Relaxed point defects in MgHf2Zr2N8Li6 (R-3m)

Each is one defect in a periodic cell, named by the atoms that it adds and removes. Nearby atoms may have rearranged, and its site needn't be the most stable one. Unless it was free, the lattice is the bulk crystal's, which may come from another functional.

One N vacancy (Hf14Li42Mg7N55Zr14), relaxed in r2SCAN:
132
Lattice="1.622 8.4282 0 -8.11 -2.8094 0 0 3.7459 21.4221" pbc="T T T"
N -6.489 -1.873 1.34
N -4.866 0.936 1.34
N -1.622 0.936 1.34
N -6.488 3.746 1.34
N -3.244 3.746 1.341
N 0 3.745 1.341
N -1.622 6.555 1.341
Hf -4.866 -0.937 2.534
Hf -6.489 1.873 2.535
Hf -3.243 1.873 2.535
Hf 0 1.872 2.532
Hf -4.867 4.683 2.532
Hf -1.622 4.682 2.535
Hf 0.001 7.492 2.532
N -6.487 -0.002 3.734
N -3.243 0.002 3.734
N -4.868 2.809 3.734
N -1.624 2.809 3.734
N -6.488 5.619 3.735
N -3.243 5.621 3.734
N 0.002 5.617 3.734
Li -4.866 0.937 4.6
Li -1.614 0.933 4.615
Li -0.002 3.728 4.604
Li -6.489 3.755 4.615
Li -3.259 3.756 4.604
Li -4.873 6.55 4.615
Li -1.606 6.563 4.604
Li -6.465 0.013 5.867
Li -3.267 0.014 5.867
Li -4.866 2.783 5.867
Li -1.652 2.824 5.867
Li -6.488 5.619 5.914
Li -3.216 5.638 5.867
Li 0.003 5.585 5.867
N -4.866 0.936 6.744
N -0.007 3.726 6.725
N -3.258 3.762 6.725
N -1.601 6.559 6.725
N -1.627 0.942 6.756
N -6.49 3.739 6.756
N -4.859 6.557 6.756
Zr -0.004 1.956 7.908
Zr -4.792 4.644 7.907
Zr -0.07 7.447 7.907
Zr -3.231 1.844 7.986
Zr -6.469 1.899 7.986
Zr -1.622 4.682 8.02
Zr -3.276 7.495 7.986
N -6.494 -0.01 9.208
N -4.871 2.82 9.208
N -1.603 2.804 9.212
N -3.258 5.605 9.212
N -0.004 5.638 9.212
N -1.611 8.428 9.208
Li -4.866 0.936 10.083
Li -6.492 3.681 10.108
Li -3.259 3.738 10.074
Li 0.015 3.736 10.075
Li -4.807 6.584 10.108
Li -1.621 6.573 10.074
Li -0.055 9.401 10.108
Li -6.497 0.006 11.361
Li -4.856 2.813 11.361
Li -1.611 2.825 11.36
Li -6.488 5.619 11.423
Li -3.235 5.601 11.36
Li -0.019 5.62 11.36
Li -1.624 8.417 11.361
N -4.866 0.936 12.226
N -6.489 3.746 12.228
N -3.241 3.744 12.233
N 0 3.749 12.233
N -4.866 6.555 12.228
N -1.625 6.553 12.233
N 0 9.365 12.228
Zr -6.488 1.875 13.447
Zr -3.242 1.872 13.447
Zr -3.245 7.49 13.447
Zr -4.864 4.68 13.459
Zr -1.622 4.682 13.458
Zr -6.488 7.495 13.459
Zr -0.003 7.49 13.459
N -4.865 2.809 14.671
N -1.621 2.809 14.674
N -6.488 5.619 14.675
N -3.245 5.618 14.674
N 0 5.62 14.674
N -4.866 8.429 14.672
N -1.623 8.427 14.672
Li -6.488 3.744 15.546
Li -3.243 3.742 15.546
Li 0.003 3.748 15.546
Li -4.864 6.556 15.546
Li -1.625 6.556 15.546
Li -3.244 9.364 15.54
Li -0.002 9.365 15.546
Li -4.866 2.808 16.805
Li -1.62 2.81 16.805
Li -6.488 5.619 16.804
Li -3.244 5.617 16.805
Li -0.001 5.62 16.805
Li -4.865 8.429 16.805
Li -1.623 8.429 16.805
N -6.488 3.746 17.68
N -3.244 3.745 17.68
N 0 3.746 17.68
N -4.866 6.555 17.68
N -1.622 6.555 17.68
N -3.244 9.364 17.68
N 0 9.364 17.68
Hf -6.488 1.873 18.88
Hf -4.866 4.682 18.88
Hf -1.622 4.682 18.88
Hf -6.488 7.491 18.88
Hf -3.244 7.492 18.88
Hf 0 7.492 18.88
Hf -1.622 10.301 18.88
N -4.866 2.809 20.074
N -6.488 5.619 20.073
N -3.244 5.619 20.074
N 0 5.619 20.073
N -4.866 8.428 20.073
N -1.622 8.428 20.074
N 0 11.237 20.073
Mg -6.488 3.747 21.418
Mg -3.245 3.746 21.418
Mg 0 3.746 21.416
Mg -4.866 6.554 21.418
Mg -1.622 6.556 21.418
Mg -3.244 9.365 21.418
Mg 0 9.365 21.418
